Relaxed structures from a DFT study of one Cl2 molecule in amorphous Si4O5N2

They can include metastable forms, forms that only their symmetry keeps from distorting, and reference structures, such as a clean host or a free molecule. Many lattices were held, and may come from another functional. Learned potentials proposed many of the starting structures, and made any amorphous part.

A cell of the film with one added Cl2 (2 Cl, 20 N, 50 O and 40 Si atoms), relaxed in r2SCAN+rVV10:
112
Lattice="11.5754 -0.0399 0.2041 -0.0436 11.2367 -0.0769 0.205 -0.0752 11.602" pbc="T T T"
N 1.15 5.136 0.28
O 4.777 6.021 0.312
Si 11.489 6.283 0.259
O 3.195 8.766 0.291
O 0.665 7.754 0.383
O 8.954 8.008 0.436
O 8.93 1.252 0.514
Si 10.391 0.55 0.687
O 6.302 0.959 1.004
Si 1.972 8.302 1.231
O 6.104 8.825 1.377
N 10.296 5.97 1.53
Si 2.419 0.091 1.763
Si 4.155 6.021 1.813
Si 1.826 5.395 1.91
Si 9.471 7.483 1.883
O 11.106 3.144 2.015
N 2.656 6.902 1.966
N 1.487 9.809 2
O 3.954 11.073 2.03
N 3.269 4.479 2.181
N 10.973 0.377 2.305
Si 5.304 0.802 2.282
N 1.908 1.649 2.436
O 10.5 8.685 2.408
Si 10.704 4.647 2.606
Si 6.447 7.876 2.646
Si 0.179 1.892 2.664
O 4.656 2.233 2.701
O 5.376 6.647 2.675
Si 11.444 9.989 2.729
N 8.108 7.328 2.897
Si 3.183 2.89 2.953
N 0.611 5.295 3.11
O 6.168 0.131 3.453
O 9.641 4.302 3.814
N 6.516 8.745 4.146
O 11.554 10.106 4.344
N 11.411 2.341 4.506
Si 8.055 8.02 4.488
N 2.729 3.061 4.608
O 9.103 9.226 4.624
Si 6.232 10.344 4.619
Si 0.551 5.829 4.74
O 8.646 1.986 4.805
Cl 5.94 4.434 4.842
Si 9.854 3.078 4.885
Si 1.111 2.992 5.265
O 10.635 6.492 5.302
Si 10.33 9.952 5.361
Cl 4.939 5.992 5.542
N 1.369 7.114 5.516
O 4.957 10.385 5.609
O 7.378 11.013 5.564
O 0.697 4.517 5.676
O 8.116 7.004 5.739
O 9.984 0.133 6.037
Si 8.538 0.857 5.999
O 4.525 1.65 6.087
Si 3.298 2.678 6.199
O 9.829 3.554 6.447
Si 11.352 7.499 6.395
O 10.733 8.964 6.55
N 1.674 2.26 6.718
Si 4.806 0.262 6.84
Si 1.893 7.183 7.149
O 2.672 8.58 7.197
O 3.785 3.768 7.296
Si 8.021 6.674 7.313
N 8.416 1.542 7.557
O 7.23 5.295 7.59
O 3.449 11.049 7.567
O 2.795 6.053 7.781
N 0.299 7.265 7.813
O 5.997 0.408 7.928
Si 9.554 2.807 7.885
O 7.15 7.877 7.927
O 9.429 6.582 8.108
Si 3.452 9.556 8.159
Si 1.018 2.416 8.299
O 4.983 9.079 8.348
O 6.328 2.958 8.429
Si 2.983 4.6 8.427
Si 7.012 1.488 8.541
O 10.967 2.291 8.455
Si 7.23 4.242 8.82
Si 5.908 7.915 8.934
O 8.793 3.76 8.973
N 1.529 3.889 9.05
Si 10.578 7.199 9.113
O 1.625 1.203 9.223
O 5.038 6.584 9.155
O 2.793 9.599 9.609
O 9.889 8.587 9.668
N 3.668 4.639 10.007
O 7.351 1.268 10.111
O 6.566 4.822 10.181
Si 5.077 5.491 10.373
O 11.005 6.285 10.4
O 6.503 8.081 10.428
Si 2.172 4.088 10.686
Si 1.702 1.252 10.841
Si 3.521 10.014 10.983
O 5.142 10.237 10.986
Si 9.339 9.22 11.068
N 7.875 10.15 11.217
O 2.373 2.638 11.351
Si 7.721 0.606 11.539
O 11.714 1.294 11.482
Si 6.408 9.303 11.456
N 2.634 0.077 11.632
O 10.502 10.215 11.594

A cell of the film with one added Cl2 (2 Cl, 20 N, 50 O and 40 Si atoms), relaxed in r2SCAN+rVV10:
112
Lattice="11.5754 -0.0399 0.2041 -0.0436 11.2367 -0.0769 0.205 -0.0752 11.602" pbc="T T T"
N 1.148 5.133 0.274
O 4.762 6.085 0.304
Si 11.477 6.27 0.261
O 3.165 8.757 0.267
O 0.647 7.742 0.392
O 8.963 7.981 0.436
O 8.923 1.226 0.509
Si 10.386 0.536 0.692
Cl 7.039 4.024 0.877
O 6.262 0.897 0.971
Si 1.96 8.295 1.228
O 6.084 8.75 1.37
N 10.296 5.955 1.543
Si 2.407 0.08 1.768
Si 4.16 6.016 1.817
Si 1.836 5.397 1.896
Si 9.467 7.466 1.89
O 11.085 3.141 2.047
N 2.663 6.903 1.962
N 1.469 9.802 1.996
O 3.936 11.036 2.042
N 3.273 4.471 2.158
N 10.956 0.369 2.317
Si 5.287 0.774 2.267
N 1.89 1.641 2.438
O 10.483 8.677 2.42
Si 10.724 4.654 2.633
Si 0.165 1.882 2.681
O 4.616 2.194 2.677
Cl 7.421 3.247 2.666
O 5.368 6.594 2.739
Si 6.436 7.836 2.663
Si 11.429 9.98 2.733
Si 3.168 2.881 2.936
N 8.104 7.31 2.903
N 0.638 5.306 3.106
O 6.173 0.105 3.423
O 9.745 4.367 3.917
N 6.513 8.731 4.154
O 11.543 10.099 4.348
N 11.431 2.328 4.532
Si 8.054 8.005 4.491
N 2.746 3.074 4.6
Si 6.239 10.341 4.604
Si 0.559 5.848 4.732
O 9.094 9.214 4.652
O 8.679 2.029 4.834
Si 9.906 3.104 4.937
Si 1.134 3.006 5.266
O 10.647 6.524 5.292
Si 10.324 9.953 5.372
N 1.379 7.133 5.512
O 7.38 11.043 5.536
O 4.96 10.405 5.588
O 0.706 4.53 5.665
O 8.11 6.967 5.722
O 9.979 0.138 6.04
Si 8.541 0.876 6.003
O 4.555 1.683 6.078
Si 3.319 2.701 6.192
Si 11.365 7.517 6.392
O 9.866 3.567 6.498
O 10.744 8.98 6.567
N 1.696 2.281 6.722
Si 4.815 0.281 6.818
Si 1.899 7.194 7.146
O 2.652 8.604 7.212
O 3.813 3.811 7.268
Si 8.007 6.648 7.296
O 7.206 5.263 7.544
O 3.449 11.075 7.536
N 8.416 1.555 7.565
O 2.81 6.061 7.753
N 0.293 7.249 7.808
O 6.004 0.412 7.909
Si 9.561 2.809 7.919
O 7.121 7.853 7.885
O 9.402 6.564 8.118
Si 3.451 9.589 8.147
Si 1.03 2.421 8.302
O 4.987 9.119 8.333
Si 2.995 4.616 8.412
Si 7.013 1.481 8.549
O 10.975 2.29 8.486
O 6.317 2.948 8.476
Si 7.217 4.247 8.806
Si 5.898 7.94 8.91
O 8.778 3.768 8.991
N 1.545 3.897 9.039
O 4.989 6.637 9.146
Si 10.569 7.181 9.108
O 1.63 1.207 9.229
O 2.797 9.643 9.597
O 9.886 8.572 9.669
N 3.671 4.657 10.001
O 7.361 1.222 10.105
O 6.553 4.898 10.141
Si 5.051 5.55 10.365
O 10.996 6.269 10.399
O 6.525 8.077 10.395
Si 2.177 4.094 10.678
Si 1.702 1.253 10.848
Si 3.518 10.015 10.983
O 5.142 10.2 10.994
Si 9.343 9.199 11.075
N 7.877 10.117 11.243
O 2.374 2.644 11.344
Si 7.713 0.574 11.542
O 11.716 1.285 11.498
Si 6.409 9.267 11.463
N 2.64 0.082 11.64
O 10.506 10.198 11.599

A cell of the film with one added Cl2 (2 Cl, 20 N, 50 O and 40 Si atoms), relaxed in r2SCAN+rVV10:
112
Lattice="11.5754 -0.0399 0.2041 -0.0436 11.2367 -0.0769 0.205 -0.0752 11.602" pbc="T T T"
O 10.236 10.228 0.112
N 1.142 5.19 0.31
Si 11.469 6.314 0.286
O 3.166 8.807 0.28
O 4.819 6.07 0.378
O 0.641 7.791 0.39
O 8.925 1.248 0.543
O 8.859 7.993 0.53
Si 10.374 0.523 0.719
O 6.277 1.036 0.988
Si 1.957 8.334 1.232
O 6.028 8.785 1.419
N 10.282 5.992 1.555
Si 2.406 0.129 1.771
Si 1.82 5.437 1.927
Si 4.148 6.048 1.862
Si 9.437 7.483 1.949
O 11.112 3.163 2.026
N 2.652 6.943 1.977
N 1.476 9.842 2.002
O 3.945 11.119 2.031
N 3.258 4.514 2.194
N 10.97 0.392 2.34
Si 5.298 0.85 2.278
N 1.902 1.679 2.463
O 10.489 8.677 2.451
Si 10.707 4.669 2.607
Si 0.172 1.915 2.689
O 4.653 2.271 2.732
Si 6.403 7.871 2.708
O 5.336 6.631 2.806
Si 11.434 9.992 2.751
Si 3.176 2.926 2.969
N 8.067 7.327 2.958
N 0.606 5.329 3.125
O 6.19 0.143 3.408
O 9.629 4.338 3.796
N 6.474 8.774 4.193
O 11.551 10.077 4.368
N 11.41 2.391 4.529
Si 8.014 8.043 4.529
N 2.74 3.124 4.622
O 9.06 9.252 4.63
Si 6.219 10.396 4.61
Si 0.526 5.873 4.748
O 8.642 2.036 4.79
Si 9.841 3.133 4.876
Si 1.119 3.05 5.279
O 10.597 6.511 5.296
Si 10.302 9.959 5.359
N 1.321 7.163 5.54
O 4.925 10.518 5.57
O 7.364 11.071 5.556
O 0.681 4.566 5.69
O 8.07 7.017 5.768
O 9.976 0.173 5.963
Si 8.538 0.907 5.974
O 4.56 1.792 6.169
Si 3.316 2.806 6.229
O 9.769 3.657 6.418
Si 11.289 7.503 6.417
O 10.651 8.963 6.56
N 1.704 2.367 6.746
Si 4.818 0.358 6.843
Si 1.844 7.265 7.172
O 2.553 8.707 7.207
O 3.786 3.961 7.273
Si 7.975 6.667 7.335
N 8.441 1.601 7.546
O 7.131 5.308 7.582
O 3.473 11.124 7.579
O 2.822 6.219 7.842
N 0.232 7.249 7.828
O 6.034 0.426 7.914
Si 9.545 2.922 7.863
O 7.155 7.893 7.971
O 9.388 6.515 8.112
Si 3.453 9.617 8.13
Si 1.042 2.594 8.311
O 4.964 9.077 8.292
O 10.997 2.541 8.425
Si 7.037 1.508 8.549
O 6.311 2.958 8.475
Si 3.011 4.751 8.461
Si 7.183 4.272 8.832
Cl 10.155 11.053 8.801
Si 5.892 7.951 8.948
Cl 0.322 10.2 8.903
O 8.753 3.825 8.966
N 1.547 4.054 9.066
Si 10.512 7.14 9.145
O 1.676 1.415 9.248
O 5.043 6.612 9.194
O 2.835 9.655 9.602
O 9.721 8.434 9.772
O 7.4 1.245 10.103
N 3.685 4.702 10.055
O 6.568 4.852 10.212
Si 5.095 5.543 10.433
O 10.993 6.247 10.425
O 6.458 8.129 10.451
Si 2.173 4.166 10.71
Si 1.687 1.325 10.861
Si 3.514 10.071 10.998
O 5.131 10.281 11.026
Si 9.266 9.184 11.147
N 7.832 10.152 11.306
O 2.313 2.719 11.403
O 11.693 1.248 11.482
Si 6.364 9.315 11.517
N 2.629 0.139 11.635
Si 7.714 0.616 11.563

A cell of the film with one added Cl2 (2 Cl, 20 N, 50 O and 40 Si atoms), relaxed in r2SCAN+rVV10:
112
Lattice="11.5754 -0.0399 0.2041 -0.0436 11.2367 -0.0769 0.205 -0.0752 11.602" pbc="T T T"
N 1.198 5.086 0.184
Si 11.531 6.228 0.171
O 3.234 8.715 0.178
O 4.873 5.977 0.25
O 0.705 7.702 0.289
O 8.986 1.202 0.439
O 9.007 7.951 0.351
Si 10.447 0.497 0.608
O 6.344 0.907 0.903
Si 2.02 8.249 1.128
O 6.143 8.756 1.287
N 10.344 5.913 1.45
Si 2.475 0.034 1.679
Si 4.211 5.974 1.738
Si 1.884 5.343 1.809
Si 9.515 7.428 1.802
O 11.163 3.087 1.938
N 2.708 6.85 1.857
N 1.538 9.754 1.907
O 4.011 10.999 1.944
N 3.326 4.427 2.084
N 11.028 0.32 2.226
Si 5.356 0.739 2.188
Cl 7.067 3.988 2.307
O 10.549 8.628 2.325
N 1.964 1.594 2.35
Si 10.771 4.594 2.524
Si 0.238 1.833 2.585
O 4.687 2.152 2.613
Si 6.478 7.833 2.578
Si 11.497 9.929 2.646
O 5.374 6.632 2.661
N 8.145 7.286 2.812
Si 3.233 2.835 2.859
N 0.679 5.247 3.016
O 6.244 0.08 3.347
O 9.747 4.258 3.761
N 6.562 8.707 4.075
O 0.035 10.082 4.058
Cl 6.583 4.215 4.216
N 11.495 2.279 4.431
Si 8.103 7.978 4.402
N 2.808 3.02 4.518
O 9.154 9.181 4.535
Si 6.294 10.313 4.531
Si 0.611 5.777 4.646
O 8.759 1.908 4.715
Si 9.942 3.02 4.81
Si 1.193 2.944 5.179
O 10.688 6.428 5.208
Si 10.388 9.889 5.28
N 1.418 7.066 5.43
O 5.008 10.39 5.505
O 7.442 10.973 5.479
O 0.767 4.466 5.582
O 8.166 6.954 5.644
Si 8.617 0.801 5.919
O 10.053 0.062 5.981
O 4.627 1.665 6.041
Si 3.382 2.675 6.115
Si 11.396 7.429 6.307
O 9.899 3.51 6.365
O 10.771 8.89 6.465
N 1.766 2.234 6.639
Si 4.878 0.248 6.756
Si 1.94 7.163 7.062
O 2.656 8.595 7.107
O 3.86 3.823 7.16
Si 8.056 6.618 7.215
N 8.486 1.5 7.473
O 7.251 5.232 7.462
O 3.515 11.037 7.474
O 2.875 6.071 7.714
N 0.336 7.191 7.724
O 6.072 0.352 7.846
Si 9.622 2.768 7.801
O 7.177 7.821 7.816
O 9.452 6.52 8.031
Si 3.487 9.541 8.058
Si 1.095 2.391 8.212
O 5.008 9.026 8.241
O 6.385 2.901 8.348
Si 3.06 4.604 8.335
O 11.041 2.269 8.372
Si 7.084 1.437 8.458
Si 7.279 4.197 8.716
Si 5.948 7.88 8.836
O 8.845 3.729 8.872
N 1.611 3.868 8.949
Si 10.615 7.137 9.025
O 1.684 1.175 9.142
O 5.094 6.545 9.085
O 2.841 9.592 9.512
O 9.935 8.53 9.583
N 3.739 4.607 9.926
O 7.428 1.218 10.027
O 6.635 4.785 10.084
Si 5.149 5.455 10.303
O 11.04 6.224 10.315
O 6.567 8.052 10.321
Si 2.238 4.051 10.591
Si 1.758 1.212 10.76
Si 3.572 9.975 10.89
O 5.195 10.187 10.899
Si 9.392 9.165 10.986
N 7.93 10.098 11.147
O 0.196 1.283 11.2
O 2.429 2.601 11.26
Si 6.46 9.253 11.372
Si 7.779 0.553 11.459
O 10.556 10.163 11.509
N 2.694 0.038 11.551

A cell of the film with one added Cl2 (2 Cl, 20 N, 50 O and 40 Si atoms), relaxed in r2SCAN+rVV10:
112
Lattice="11.6314 -0.2561 0.1706 -0.2457 10.8403 -0.216 0.1691 -0.2202 11.2723" pbc="T T T"
Si 8.269 3.282 0.129
O 3.542 6.232 0.243
O 6.779 9.864 0.197
N 11.234 9.025 0.412
N 8.332 8.064 0.626
O 5.24 1.014 0.838
O 7.96 4.693 0.907
O 2.081 8.215 0.935
O 10.878 0.712 1.004
O 5.448 4.876 1.031
N 2.619 1.912 1.248
O 8.953 2.338 1.261
Si 9.844 8.447 1.3
Si 3.031 7.061 1.543
Si 0.623 8.658 1.495
Si 7.6 9.427 1.566
O 0.075 3.1 1.814
Si 4.085 1.372 1.925
Si 6.772 4.981 1.947
Si 10.37 1.885 1.96
N 10.863 7.392 2.192
N 9.093 9.688 2.339
Si 1.531 2.622 2.413
O 4.304 7.554 2.442
O 2.058 6.321 2.578
O 6.706 6.439 2.646
O 6.457 9.652 2.675
O 4.547 2.619 2.837
N 1.012 9.588 2.832
O 3.744 0.122 2.943
O 6.827 3.874 3.118
O 2.033 3.898 3.293
Si 5.374 6.896 3.466
O 6.623 1.345 3.63
N 1.381 1.393 3.588
N 10.159 1.372 3.571
Si 2.306 -0.057 3.688
Si 5.861 2.751 3.747
O 11.432 5.158 3.687
Si 1.427 5.328 3.673
Si 10.664 6.597 3.685
Si 9.604 -0.238 3.979
Si 6.728 -0.169 4.143
O 4.696 5.597 4.213
O 9.12 6.358 4.173
Si 0.315 9.417 4.411
Si 11.537 1.124 4.621
O 5.918 7.859 4.635
N 10.725 10.332 4.776
N 7.961 10.546 4.774
N 11.505 7.552 4.866
O 5.238 10.32 4.877
N 1.787 10.147 5.099
O 1.696 5.851 5.212
N 5.435 3.187 5.35
Si 5.392 4.922 5.532
O 6.88 5.548 5.546
Si 8.458 5.804 5.558
O 0.113 2.332 5.731
Si 5.276 8.903 5.664
O 9.12 4.365 5.865
Si 0.753 6.988 5.917
O 3.776 8.497 5.954
O 9.087 1.866 6.382
Si 2.484 9.347 6.437
Si 8.2 0.537 6.5
O 6.732 1.173 6.705
Si 5.432 2.123 6.707
O 8.777 6.821 6.783
O 1.465 8.143 6.772
O 4.622 5.349 6.889
O 4.24 1.064 7.036
O 6.11 9.019 7.024
Si 9.063 3.323 7.083
O 11.309 6.118 7.116
Si 11.536 1.989 7.504
N 8.305 10.458 7.706
O 11.13 0.423 7.824
Si 10.043 6.899 7.796
O 2.844 10.066 7.871
N 10.479 3.264 7.981
O 10.295 8.499 8.026
O 1.301 2.64 8.058
N 5.356 3.079 8.085
O 7.882 3.74 8.144
Si 4.509 4.56 8.312
Si 6.837 9.72 8.293
Si 9.921 10.101 8.251
Si 4.22 0.322 8.519
O 2.958 4.562 8.722
Cl 3.762 7.575 9.021
O 9.823 5.867 9.069
N 5.864 -0.073 9.199
Si 6.6 3.526 9.152
Si 1.635 3.771 9.182
O 7.355 8.461 9.21
Si 10.478 4.359 9.303
O 0.411 4.781 9.511
Cl 1.848 7.433 9.469
N 5.604 4.923 9.606
O 10.154 10.297 9.84
N 3.953 1.244 9.96
O 9.61 3.565 10.415
O 1.408 0.324 10.487
Si 5.666 1.101 10.52
N 6.985 2.43 10.473
O 1.868 2.965 10.539
Si 2.496 1.51 10.843
Si 7.241 8.147 10.784
Si 11.347 10.338 10.947
Si 5.248 5.68 11.087
O 6.085 7.075 11.102

A cell of the film with one added Cl2 (2 Cl, 20 N, 50 O and 40 Si atoms), relaxed in r2SCAN+rVV10:
112
Lattice="11.6314 -0.2561 0.1706 -0.2457 10.8403 -0.216 0.1691 -0.2202 11.2723" pbc="T T T"
Si 8.31 3.313 0.129
O 6.711 9.844 0.208
O 3.57 6.136 0.273
N 11.213 9.024 0.42
N 8.314 8.085 0.617
O 5.249 1.044 0.8
O 8.021 4.719 0.928
O 1.92 7.949 0.865
O 10.903 0.72 1.013
O 5.509 4.817 1.017
N 2.638 1.946 1.237
O 8.974 2.348 1.257
Si 9.816 8.462 1.303
Si 3.001 6.961 1.549
Si 0.582 8.596 1.481
Si 7.569 9.433 1.562
O 0.091 3.103 1.827
Si 4.105 1.395 1.904
Si 10.385 1.89 1.966
Si 6.812 4.987 1.952
N 10.811 7.398 2.216
N 9.066 9.711 2.322
Si 1.54 2.604 2.425
O 4.27 7.553 2.411
O 6.687 6.451 2.63
O 2.115 6.235 2.661
O 6.442 9.662 2.686
O 4.573 2.635 2.821
N 1.078 9.512 2.801
O 3.768 0.124 2.902
O 6.864 3.884 3.128
O 2.005 3.837 3.386
Si 5.35 6.912 3.444
N 1.392 1.333 3.555
O 6.624 1.353 3.643
N 10.172 1.37 3.575
Si 2.34 -0.101 3.656
Si 5.879 2.768 3.743
O 11.426 5.15 3.704
Si 1.414 5.282 3.739
Si 10.656 6.589 3.704
Si 9.606 -0.24 3.968
Si 6.724 -0.163 4.156
O 4.689 5.61 4.203
O 9.111 6.375 4.194
Si 0.345 9.384 4.38
Si 11.559 1.092 4.606
O 5.899 7.868 4.618
N -0.106 7.79 4.705
N 10.749 10.297 4.731
N 7.97 10.549 4.773
O 5.226 10.318 4.882
N 1.816 10.1 5.078
N 5.435 3.215 5.336
O 1.672 5.815 5.277
Si 5.384 4.946 5.526
O 6.871 5.571 5.556
Si 8.449 5.82 5.577
O 0.144 2.305 5.714
Si 5.276 8.902 5.672
O 9.122 4.381 5.861
Si 0.749 6.985 5.953
O 3.789 8.463 5.998
O 9.113 1.878 6.378
Si 2.494 9.326 6.448
Si 8.216 0.554 6.491
O 6.749 1.198 6.659
Si 5.45 2.147 6.684
O 8.764 6.833 6.806
O 1.467 8.13 6.831
O 4.612 5.368 6.887
O 4.242 1.112 7.011
O 6.127 9.05 7.017
Si 9.091 3.336 7.076
O 11.289 6.131 7.14
Si 11.56 1.996 7.489
N 8.32 10.485 7.704
O 11.15 0.433 7.821
Si 10.028 6.918 7.819
O 2.879 10.097 7.846
O 1.327 2.661 8.035
N 10.51 3.281 7.968
O 10.287 8.517 8.038
N 5.395 3.098 8.065
O 7.918 3.762 8.14
Si 4.529 4.562 8.302
Si 6.844 9.761 8.287
Si 9.931 10.122 8.255
Si 4.237 0.374 8.495
O 2.98 4.576 8.728
N 5.906 0.034 9.147
Si 6.633 3.554 9.136
O 9.813 5.877 9.085
Si 1.646 3.788 9.169
Cl 3.093 7.521 9.231
O 7.338 8.5 9.215
Si 10.508 4.385 9.293
O 0.449 4.839 9.47
N 5.616 4.931 9.591
O 10.17 10.325 9.843
N 3.961 1.304 9.935
O 9.66 3.576 10.415
Cl 3.91 8.901 10.38
O 1.429 0.317 10.501
Si 5.686 1.171 10.487
N 7.018 2.477 10.467
O 1.832 2.968 10.525
Si 2.5 1.529 10.834
Si 7.216 8.144 10.778
Si 11.359 10.339 10.956
Si 5.277 5.632 11.098
O 6.114 7.019 11.1

A cell of the film with one added Cl2 (2 Cl, 20 N, 50 O and 40 Si atoms), relaxed in r2SCAN+rVV10:
112
Lattice="11.6314 -0.2561 0.1706 -0.2457 10.8403 -0.216 0.1691 -0.2202 11.2723" pbc="T T T"
O 3.529 6.374 0.066
Si 8.199 3.261 0.156
O 6.782 9.779 0.211
N 11.226 9.069 0.468
N 8.349 8.002 0.672
O 2.076 8.329 0.838
O 10.702 0.719 0.944
O 7.805 4.689 0.85
O 5.259 0.953 0.952
O 5.293 4.883 1.065
N 2.611 1.798 1.295
O 8.875 2.388 1.345
Si 9.849 8.449 1.328
Si 3.003 7.128 1.406
Si 0.633 8.692 1.516
Si 7.584 9.36 1.594
O 0.042 3.022 1.792
Si 6.657 4.952 1.941
Si 4.077 1.313 2.013
Si 10.3 1.868 1.974
N 10.876 7.41 2.216
O 1.934 6.358 2.327
Si 1.505 2.573 2.394
O 4.227 7.484 2.434
N 9.069 9.666 2.363
O 6.625 6.404 2.651
O 6.436 9.593 2.695
O 4.51 2.562 2.942
N 1.033 9.56 2.901
O 3.737 0.084 3.057
O 6.776 3.83 3.089
O 2.021 3.965 3.055
Si 1.396 5.379 3.471
Si 5.293 6.843 3.483
O 6.625 1.289 3.633
N 1.358 1.401 3.644
N 10.13 1.352 3.589
O 11.401 5.162 3.646
Si 10.626 6.603 3.688
Si 2.293 -0.07 3.786
Si 5.872 2.699 3.793
Si 9.583 -0.262 3.997
Si 6.721 -0.223 4.16
O 9.095 6.302 4.161
O 4.664 5.529 4.256
Si 0.284 9.403 4.46
O 5.838 7.82 4.637
Si 11.494 1.118 4.658
N 10.704 10.321 4.793
N 7.951 10.498 4.795
N 11.413 7.561 4.911
O 5.245 10.275 4.909
O 1.729 6.046 4.973
N 1.758 10.083 5.205
N 5.554 3.126 5.419
O 6.868 5.548 5.517
Si 5.41 4.864 5.567
Si 8.446 5.747 5.553
Si 5.261 8.862 5.707
Cl 2.312 3.953 5.827
O 9.061 4.288 5.88
Si 0.725 6.979 5.887
O 11.662 2.017 5.982
O 3.769 8.448 6.035
Cl 2.886 2.103 6.187
O 9.113 1.793 6.435
Si 8.212 0.468 6.532
Si 2.466 9.247 6.552
O 6.786 1.151 6.779
Si 5.408 1.986 6.761
O 8.793 6.755 6.774
O 1.455 8.023 6.865
O 4.702 5.31 6.957
Si 9.003 3.262 7.115
O 11.314 6 7.056
O 6.121 8.945 7.057
O 4.484 0.652 7.164
Si 11.445 1.93 7.589
N 8.318 10.358 7.711
Si 10.069 6.815 7.771
O 11.116 0.342 7.855
N 10.411 3.231 8.035
O 10.341 8.413 7.99
O 2.85 9.855 8.045
N 5.234 2.944 8.137
O 7.786 3.641 8.15
Si 9.926 9.995 8.25
O 1.142 2.562 8.274
Si 4.456 4.47 8.329
Si 6.882 9.604 8.331
Si 4.291 0.059 8.678
O 2.895 4.566 8.714
O 9.832 5.822 9.064
Si 6.518 3.409 9.172
O 7.466 8.357 9.224
Si 1.612 3.751 9.277
N 5.921 -0.26 9.351
Si 10.452 4.318 9.358
O 0.378 4.74 9.622
N 5.551 4.825 9.618
O 10.13 10.181 9.838
N 3.981 1.064 10.046
O 1.339 0.378 10.508
N 6.943 2.342 10.507
O 9.557 3.542 10.463
Si 5.692 0.969 10.62
O 2.051 2.981 10.606
Si 7.291 8.069 10.796
Si 2.525 1.454 10.881
Si 11.295 10.345 10.955
Si 5.221 5.653 11.056
O 6.127 6.997 11.065

A cell of the film with one added Cl2 (2 Cl, 20 N, 50 O and 40 Si atoms), relaxed in r2SCAN+rVV10:
112
Lattice="11.6007 0.2662 -0.1371 0.2662 11.3805 0.1104 -0.1371 0.1104 11.2703" pbc="T T T"
O 8.344 3.077 0.303
N 5.746 4.035 0.463
O 10.585 6.423 0.515
Si 4.735 7.85 0.477
Si 4.127 3.38 0.609
O 5.853 6.695 0.624
O 3.047 4.581 0.684
Si 2.238 5.975 0.848
O 3.295 7.193 0.805
O 10.126 9.194 1.016
Si 4.357 10.632 1.108
Si 7.144 3.492 1.325
O 4.792 9.122 1.462
N 0.141 0.661 1.574
N 9.036 11.574 1.647
O 5.222 0.158 1.662
O 2.936 11.095 1.716
O 4.06 2.539 1.985
Si 11.099 5.979 1.967
Si 10.223 0.915 2.19
O 10.738 4.394 2.167
Si 9.417 10.019 2.224
N 6.677 2.191 2.289
O 8.032 4.448 2.347
N 1.232 5.934 2.296
Si 1.488 0.113 2.585
Si 5.162 1.495 2.563
Si 7.891 1.124 2.791
N 9.392 2.127 3.012
Si 9.42 3.849 2.981
O 10.172 6.825 2.978
O 10.656 10.778 3.222
N 8.707 9.091 3.438
O 1.836 1.273 3.637
O 1.464 10.128 3.578
O 2.162 3.859 3.791
Si 1.767 5.422 3.881
O 4.624 1.092 4.019
O 6.247 8.655 4.012
N 7.525 11.496 4.004
Si 9.7 7.878 4.091
Si 7.338 9.912 4.305
Si 11.736 10.123 4.327
O 9.686 4.43 4.473
Cl 5.505 4.582 4.515
O 3.051 6.228 4.501
Si 1.891 2.52 4.671
N 11.216 8.555 4.741
N 0.474 5.587 5.058
Cl 6.938 3.429 5.252
Si 11.083 4.471 5.278
O 8.923 7.156 5.301
N 0.384 2.727 5.429
O 11.649 11.191 5.518
Si 4.234 1 5.554
Si 5.877 8.439 5.596
O 4.298 8.213 5.747
N 3.116 2.285 5.882
Si 3.305 6.974 5.947
Si 0.353 7.091 5.938
N 6.761 9.838 6.006
O 3.59 11.065 6.047
O 1.85 7.587 6.342
O 6.591 7.225 6.444
O 5.526 0.924 6.538
Si 8.178 7.19 6.757
N 10.745 4.304 6.959
Si 0.061 2.599 7.137
O 3.909 6 7.092
Si 11.665 11.247 7.131
N 11.029 7.17 7.234
Si 6.724 11.059 7.169
O 11.054 1.407 7.444
Si 2.917 2.53 7.574
O 8.743 8.466 7.622
Si 3.101 10.944 7.596
N 8.623 5.845 7.694
O 10.746 10.059 7.702
O 1.546 10.59 7.733
O 8.217 11.558 7.675
Si 10.328 5.664 7.835
O 6.221 4.676 7.894
O 1.398 2.951 7.97
Si 10.315 8.541 8.07
O 3.886 3.65 8.165
Si 4.662 5.048 8.166
O 3.915 9.742 8.279
N 3.147 1.027 8.366
Si 7.642 4.869 8.664
N 6.332 10.624 8.863
O 8.51 3.524 9.004
Si 7.893 11.229 9.267
O 10.762 5.574 9.387
Si 4.892 10.009 9.549
O 4.644 5.683 9.677
N 10.672 8.309 9.757
O 7.748 1.224 9.978
O 8.833 10.166 10.032
Si 2.956 1.065 10.08
O 7.262 5.588 10.091
Si 8.729 2.475 10.237
O 4.948 8.56 10.275
Si 11.179 6.781 10.38
O 1.354 1.049 10.474
O 10.297 2.013 10.464
O 11.329 10.869 10.616
O 3.574 2.442 10.7
Si 10.22 9.68 10.702
N 4.085 11.038 10.702
Si 5.816 5.589 10.825
O 1.159 6.361 10.829
Si -0.1 0.731 11.088
